Relaxed point defects in YAlS3 (Pnma)

Each is one defect in a periodic cell, named by the atoms that it adds and removes. Nearby atoms may have rearranged, and its site needn't be the most stable one. Unless it was free, the lattice is the bulk crystal's, which may come from another functional.

Mg in place of one Al atom (Al15MgS48Y16, charge +1), relaxed in r2SCAN:
80
Lattice="0 0 12.5106 -6.7927 -9.0489 6.2553 6.7927 -9.0489 6.2553" pbc="T T T"
S 2.13 -4.987 4.244
S 0.804 -1.609 4.366
S -1.119 -4.859 5.002
Y 0.684 -6.728 6.015
Y -0.705 -2.221 6.64
S -3.524 -6.756 6.93
S 3.189 -6.789 6.975
S -5.489 -9.559 7.323
S 1.223 -9.61 7.396
S 1.271 -3.976 7.427
S 4.529 -9.642 8.154
S -2.13 -9.495 8.205
S -2.159 -4.051 8.227
S -0.114 -6.772 8.613
Y -3.951 -11.315 9.023
Y 2.702 -11.377 9.159
Mg 6.585 -8.92 9.209
Al 0.004 -13.564 9.413
Al 0.027 -9.072 9.382
Al 0.023 -4.519 9.395
Y -2.624 -6.77 9.474
Y 4.038 -6.708 9.569
S 0.159 -2.271 10.146
S 0.195 -11.31 10.166
S 2.153 -14.076 10.534
S 2.122 -8.519 10.513
S 2.125 -5.017 10.595
S -4.881 -8.856 10.712
S -1.338 -8.506 11.297
S -1.258 -5.068 11.335
S -1.237 -14.095 11.391
S 5.363 -8.405 11.4
S -3.107 -11.334 11.712
S 3.651 -11.28 11.728
Y 0.66 -6.843 12.187
Y 0.702 -15.869 12.278
Al -3.379 -13.554 12.53
Al 3.372 -13.513 12.479
Al 3.395 -8.979 12.514
Al -3.409 -4.591 12.468
Al -3.327 -9.12 12.603
Y -0.733 -2.228 12.694
Y -0.652 -11.374 12.764
S -3.633 -6.858 13.27
S 3.09 -6.736 13.372
S 1.248 -9.579 13.629
S 1.311 -13.031 13.673
S -5.566 -9.548 13.748
S 1.195 -3.898 13.746
S -2.181 -13.042 14.52
S -2.113 -9.641 14.508
S 4.627 -9.527 14.514
S -2.129 -4.048 14.457
S -0.264 -15.695 14.771
S -0.259 -6.907 14.752
Y 2.729 -11.279 15.344
Y -4.088 -11.306 15.468
Al 0.054 -4.818 15.503
Al 0.019 -13.583 15.64
Al 0.015 -9.093 15.644
Al 6.786 -9.047 15.703
Y -2.737 -6.768 15.848
Y 4.067 -6.779 15.925
S 0.239 -11.349 16.412
S 2.092 -14.344 16.82
S -4.622 -8.541 16.756
S 2.104 -8.507 16.791
S -1.256 -14.08 17.634
S 5.523 -8.552 17.64
S -1.246 -8.476 17.568
S 3.543 -11.381 17.922
S -3.184 -11.327 18.026
Y 0.57 -15.879 18.654
Al -3.416 -9.058 18.723
Al 3.307 -9.116 18.744
Al -3.348 -13.611 18.779
Y -0.664 -11.348 18.972
S 1.256 -13.097 19.915
S -2.09 -13.068 20.73
S -0.206 -15.829 21.218

Mg in place of one Al atom (Al39MgS120Y40, charge -1), relaxed in r2SCAN:
200
Lattice="6.7927 9.0489 -12.5106 6.7927 -9.0489 -12.5106 -13.5853 9.0489 -6.2553" pbc="T T T"
Y 2.699 6.817 -28.375
Mg 0 9.048 -28.151
S 0.203 6.692 -27.375
S 5.548 3.998 -26.173
S -1.324 9.573 -26.081
S 3.594 6.777 -25.789
Y 7.483 2.261 -25.248
Al 3.399 4.52 -25.022
Al -3.375 9.075 -24.996
Al -3.393 13.564 -25.021
Y -0.693 6.801 -24.827
S 9.996 2.27 -24.255
S 3.206 2.258 -24.239
S -3.636 11.326 -24.204
S 1.243 5.049 -23.882
S 1.248 8.524 -23.867
S 11.372 -0.516 -23.089
S -2.143 5.048 -23.043
S 4.649 5.043 -23.04
S -2.159 8.523 -22.999
S -0.187 2.262 -22.668
S 6.598 2.263 -22.667
S -0.193 11.31 -22.674
Y -4.089 6.776 -22.122
Y 2.708 6.787 -22.136
Al 6.795 -0.001 -21.89
Al 0.002 4.529 -21.902
Al 6.799 4.522 -21.891
Al -0.004 9.045 -21.898
Y 10.89 2.234 -21.669
Y -2.701 2.272 -21.668
Y 4.085 2.262 -21.663
Y -2.701 11.305 -21.653
S 0.205 6.785 -21.118
S 2.148 0.521 -20.746
S 8.925 0.519 -20.736
S -4.648 3.998 -20.746
S 2.148 4 -20.748
S 8.945 3.993 -20.75
S -4.649 9.574 -20.738
S 2.15 9.572 -20.746
S -4.644 13.047 -20.749
S -1.244 0.52 -19.925
S 5.538 0.518 -19.914
S -1.241 4.01 -19.918
S 5.543 4.004 -19.915
S -1.24 9.565 -19.904
S -1.241 13.044 -19.911
S 10.362 -2.27 -19.524
S -3.196 6.788 -19.547
S 3.589 6.786 -19.548
Y -6.096 2.243 -18.962
Y 0.688 2.261 -18.997
Y 7.475 2.26 -18.999
Y -6.097 11.317 -18.992
Y 0.696 11.308 -18.994
Al -3.414 -0.029 -18.795
Al 3.398 -0.001 -18.767
Al -3.396 4.525 -18.769
Al 3.395 4.525 -18.77
Al -3.394 9.049 -18.767
Al 3.398 9.047 -18.767
Al -3.396 13.581 -18.767
Y 6.107 -2.263 -18.537
Y -0.685 6.786 -18.544
Y 6.1 6.787 -18.54
S -3.565 2.267 -18.011
S 3.203 2.263 -17.994
S -3.582 11.311 -17.994
S -5.467 -0.525 -17.71
S 8.037 -4.011 -17.615
S 1.258 -0.52 -17.62
S 8.039 -0.522 -17.609
S 1.251 5.045 -17.621
S -5.521 5.088 -17.624
S 8.037 5.052 -17.622
S -5.541 8.536 -17.617
S 1.251 8.526 -17.619
S -5.532 14.091 -17.623
S 4.648 -4.002 -16.786
S -2.128 -0.521 -16.799
S 4.648 -0.523 -16.788
S 4.644 5.045 -16.79
S -2.139 5.054 -16.79
S -2.144 8.525 -16.787
S 4.645 8.523 -16.789
S -2.149 14.104 -16.782
S -0.185 2.263 -16.414
S 6.595 2.263 -16.414
S -6.992 2.354 -16.415
S -6.979 11.309 -16.411
S -0.187 11.309 -16.415
Y 2.711 -2.264 -15.87
Y -4.083 6.788 -15.862
Y 2.708 6.782 -15.873
Al -6.808 4.538 -15.662
Al 6.795 -4.531 -15.631
Al 0.002 -0.001 -15.644
Al 6.795 0.001 -15.638
Al 0 4.521 -15.639
Al 6.797 4.528 -15.638
Al -6.791 9.048 -15.639
Al 0.001 9.046 -15.64
Al -6.769 13.557 -15.615
Y -2.706 2.254 -15.419
Y 4.087 2.262 -15.412
Y -2.7 11.297 -15.416
S 0.198 -2.265 -14.867
S 6.983 -2.263 -14.865
S -6.601 6.787 -14.868
S 0.193 6.784 -14.866
S 6.989 6.786 -14.86
S 2.147 -5.045 -14.494
S 2.154 0.52 -14.494
S -4.64 4 -14.49
S 2.148 4.001 -14.492
S -4.642 9.559 -14.491
S 2.142 9.568 -14.495
S -4.632 13.008 -14.479
S -4.575 0.51 -14.448
S 5.554 -5.05 -13.65
S -1.217 0.516 -13.652
S 5.548 0.524 -13.659
S -8.048 4.006 -13.654
S -1.246 3.998 -13.659
S 5.546 3.995 -13.667
S -8.041 9.561 -13.662
S -1.251 9.568 -13.662
S 5.546 9.572 -13.67
S -8.059 13.01 -13.653
S 3.59 -2.26 -13.295
S -3.209 6.782 -13.281
S 3.604 6.778 -13.308
Y -6.116 2.232 -12.76
Y 0.701 2.267 -12.737
Y -6.102 11.296 -12.733
Al 3.398 -4.523 -12.512
Al -3.367 0.016 -12.513
Al 3.4 0 -12.515
Al -3.404 4.514 -12.512
Al 3.406 4.532 -12.512
Al -3.396 9.046 -12.508
Al 3.37 9.029 -12.511
Al -10.188 13.571 -12.51
Y -0.686 -2.264 -12.286
Y 6.105 -2.251 -12.288
Y -7.485 6.777 -12.287
Y -0.698 6.778 -12.287
Y 6.12 6.811 -12.264
S -3.601 2.268 -11.717
S 3.212 2.263 -11.743
S -10.387 11.307 -11.732
S 1.248 -4.001 -11.361
S 1.255 -0.521 -11.362
S 1.249 5.047 -11.364
S -5.541 5.053 -11.355
S -5.545 8.523 -11.364
S 1.22 8.53 -11.373
S 4.634 -3.965 -10.542
S -2.138 -0.521 -10.53
S 4.646 -0.513 -10.532
S -8.938 5.048 -10.528
S -2.145 5.045 -10.531
S 4.643 5.045 -10.535
S -8.932 8.522 -10.541
S -2.149 8.525 -10.53
S -0.19 2.263 -10.158
Y 2.704 -2.251 -9.607
Y -10.881 6.792 -9.625
Y -4.083 6.785 -9.611
Y 2.709 6.791 -9.606
Al 0.003 0.001 -9.384
Al -6.793 4.52 -9.385
Al 0.003 4.525 -9.384
Al -6.792 9.046 -9.385
Y -2.705 2.265 -9.152
Y 4.088 2.263 -9.162
S 0.19 -2.262 -8.608
S -6.591 6.784 -8.609
S 0.189 6.784 -8.61
S -11.422 9.572 -8.281
S 2.148 0.522 -8.238
S -4.641 4.001 -8.233
S 2.142 3.993 -8.233
S -1.248 0.521 -7.405
S -1.248 4.002 -7.403
S -9.946 6.769 -7.074
S 3.585 -2.265 -7.028
S -3.2 6.784 -7.029
Y 0.688 2.259 -6.481
Al 3.397 -0.002 -6.257
Al -3.392 4.521 -6.253
Y -7.471 6.786 -6.024
S -3.586 2.26 -5.476
S 1.242 -0.518 -5.12
S -5.539 5.043 -5.108
S -0.201 2.262 -3.906
Al 0.006 0.002 -3.126
Al -6.796 4.524 -3.132
Y -2.704 2.26 -2.888
